Relaxed crystal structures

Sr3Ga2O6 (R-3), relaxed in r2SCAN+rVV10:
{"group": "R-3", "cell": {"a": 11.421, "c": 14.096}, "sites": [["Sr", "3a", 0, 0, 0], ["Sr", "6c", 0, 0, 0.2432], ["Sr", "9e", 0.5, 0, 0], ["Sr", "9d", 0.5, 0, 0.5], ["Ga", "18f", 0.1647, 0.8546, 0.5654], ["O", "18f", 0.28, 0.0258, 0.5164], ["O", "18f", 0.0992, 0.8781, 0.6774], ["O", "18f", 0.2734, 0.783, 0.5439]]}
